Relaxed point defects in Mg3CdSe4 (P-43m)

Each is one defect in a periodic cell, named by the atoms that it adds and removes. Nearby atoms may have rearranged, and its site needn't be the most stable one. Unless it was free, the lattice is the bulk crystal's, which may come from another functional.

One interstitial Pd atom (Cd8Mg24PdSe32), relaxed in r2SCAN+rVV10 with the lattice free:
65
Lattice="11.9457 -0.0057 0 -0.0057 11.9457 0 11.9401 11.9401 11.9624" pbc="T T T"
Mg 8.953 2.972 0.007
Cd 5.964 5.961 0.017
Cd 11.937 5.959 0.006
Mg 2.974 8.951 0.007
Cd 5.961 11.934 0.006
Cd 11.934 11.931 0.01
Se 4.407 4.405 1.507
Se 10.41 4.436 1.528
Se 7.52 7.518 1.508
Se 13.463 7.481 1.529
Se 4.438 10.408 1.528
Se 10.413 10.41 1.545
Se 7.483 13.461 1.529
Se 13.455 13.452 1.545
Mg 8.943 5.955 2.999
Mg 14.93 5.962 2.999
Mg 5.957 8.941 2.999
Mg 11.94 8.936 2.997
Mg 8.939 11.938 2.997
Mg 14.929 11.925 2.997
Mg 5.965 14.928 2.999
Mg 11.927 14.927 2.997
Pd 5.96 5.957 3.276
Se 10.407 7.484 4.456
Se 16.28 7.586 4.473
Se 7.487 10.404 4.456
Se 13.454 10.411 4.46
Se 10.414 13.452 4.46
Se 16.381 13.458 4.456
Se 7.588 16.278 4.473
Se 13.461 16.379 4.456
Mg 8.943 8.941 5.98
Cd 5.961 11.934 5.975
Cd 11.934 11.931 5.99
Mg 14.924 14.922 5.98
Cd 11.931 17.904 5.975
Cd 17.903 17.901 5.985
Mg 14.865 9.001 6.061
Mg 9.003 14.862 6.061
Se 10.404 10.402 7.514
Se 16.389 10.42 7.536
Se 19.424 13.438 7.536
Se 13.464 13.461 7.514
Se 10.422 16.387 7.536
Se 16.382 16.38 7.512
Se 13.44 19.422 7.536
Se 19.425 19.422 7.511
Mg 14.916 11.938 8.984
Mg 20.897 11.919 8.984
Mg 11.941 14.914 8.984
Mg 17.905 14.924 8.98
Mg 14.926 17.903 8.98
Mg 20.882 17.9 8.98
Mg 11.921 20.894 8.984
Mg 17.902 20.879 8.98
Se 16.383 13.456 10.435
Se 22.355 13.451 10.44
Se 13.459 16.38 10.435
Se 19.43 16.376 10.448
Se 16.378 19.427 10.448
Se 22.349 19.422 10.436
Se 19.425 22.346 10.436
Se 13.453 22.352 10.44
Mg 14.886 14.883 11.94
Mg 20.922 20.919 11.94
